Relaxed structures: Im-3m Ta(110) on P4/nmm BiOBr(001)

6 cells of Ta(110) on 3 of BiOBr(001), with [1-1-1] along [110]; the film is strained by +3.2% and −2.7% in the plane and −0.3% along its normal. The learned potential PET-MAD placed the film on the substrate, for up to three pairs of terminations. DFT then relaxed up to 6 Å on each side of the interface, with the rest of the substrate held and the rest of the film rigid, and the same atoms of each slab alone.

The interface (Bi18Br18O18Ta30), relaxed in r2SCAN+rVV10:
84
Lattice="3.9257 3.9257 0 -7.8514 3.9257 0 0 0 48" pbc="T T F"
Br -5.892 3.93 7.112
Br -1.967 3.93 7.112
Br 1.959 3.93 7.112
Bi -0.006 1.962 8.705
Bi -3.932 5.888 8.705
Bi -0.006 5.888 8.705
O -0.003 0.003 9.947
O -1.966 1.964 9.946
O 1.96 1.964 9.946
O -3.929 3.928 9.947
O -0.003 3.929 9.947
O -1.966 5.89 9.946
Bi -5.891 3.929 11.192
Bi -1.965 3.929 11.192
Bi 1.96 3.929 11.192
Br -3.926 1.963 12.733
Br 0 1.963 12.733
Br -3.926 5.889 12.733
Br -5.889 3.926 15.286
Br -1.963 3.926 15.286
Br 1.963 3.926 15.286
Bi -3.926 1.963 16.834
Bi 0 1.963 16.834
Bi -3.926 5.889 16.834
O 0 0 18.082
O -1.963 1.963 18.082
O 1.963 1.963 18.082
O -3.926 3.926 18.082
O 0 3.926 18.082
O -1.963 5.889 18.082
Bi -5.889 3.926 19.331
Bi -1.963 3.926 19.331
Bi 1.963 3.926 19.331
Br -3.926 1.963 20.879
Br 0 1.963 20.879
Br -3.926 5.889 20.879
Br -5.889 3.926 23.432
Br -1.963 3.926 23.432
Br 1.963 3.926 23.432
Bi -3.924 1.97 24.941
Bi 0 1.964 24.938
Bi -3.927 5.883 24.941
O -0.01 0.005 26.206
O -1.952 1.963 26.213
O 1.953 1.965 26.214
O -3.926 3.926 26.204
O 0.011 3.922 26.207
O -1.963 5.889 26.19
Bi -5.898 3.92 27.411
Bi -1.954 3.934 27.412
Bi 1.963 3.927 27.404
Br -3.932 1.982 28.987
Br -3.918 5.871 28.99
Br 0.001 1.966 29.207
Ta -0.312 5.569 31.689
Ta -3.592 6.219 31.691
Ta -0.976 0.918 31.776
Ta 0.997 3.019 31.777
Ta -2.269 3.667 31.908
Ta -5.561 4.194 31.907
Ta 0.65 0.65 34.035
Ta -2.599 1.313 34.008
Ta 2.621 2.623 34.008
Ta -0.628 3.284 34.036
Ta -1.952 5.893 33.999
Ta -3.915 3.93 34.066
Ta -0.971 0.986 36.375
Ta 0.992 2.949 36.375
Ta -2.279 3.603 36.375
Ta -5.551 4.258 36.375
Ta -0.316 5.566 36.375
Ta -3.588 6.22 36.375
Ta -2.606 1.316 38.731
Ta -0.643 3.279 38.731
Ta -3.914 3.933 38.731
Ta -7.186 4.587 38.731
Ta -1.952 5.896 38.731
Ta -5.223 6.55 38.731
Ta -0.972 0.989 40.926
Ta 0.991 2.952 40.926
Ta -2.281 3.606 40.926
Ta -5.552 4.26 40.926
Ta -0.318 5.569 40.926
Ta -3.589 6.223 40.926

The strained slab of Im-3m Ta(110) alone (Ta30), relaxed in r2SCAN+rVV10:
30
Lattice="3.9257 3.9257 0 -7.8514 3.9257 0 0 0 22.4" pbc="T T F"
Ta -0.969 0.986 6.644
Ta 0.996 2.948 6.644
Ta -2.278 3.603 6.644
Ta -5.547 4.257 6.644
Ta -0.314 5.566 6.644
Ta -3.586 6.22 6.644
Ta -2.604 1.312 8.867
Ta -0.641 3.275 8.867
Ta -3.913 3.929 8.867
Ta -7.184 4.584 8.867
Ta -1.95 5.892 8.867
Ta -5.221 6.546 8.868
Ta -0.969 0.984 11.202
Ta 0.994 2.946 11.202
Ta -2.277 3.601 11.202
Ta -5.549 4.255 11.202
Ta -0.314 5.564 11.202
Ta -3.586 6.218 11.202
Ta -2.604 1.313 13.558
Ta -0.641 3.276 13.558
Ta -3.913 3.93 13.558
Ta -7.184 4.585 13.558
Ta -1.95 5.893 13.558
Ta -5.221 6.548 13.558
Ta -0.97 0.987 15.753
Ta 0.993 2.949 15.753
Ta -2.279 3.604 15.753
Ta -5.55 4.258 15.753
Ta -0.316 5.566 15.753
Ta -3.587 6.221 15.753
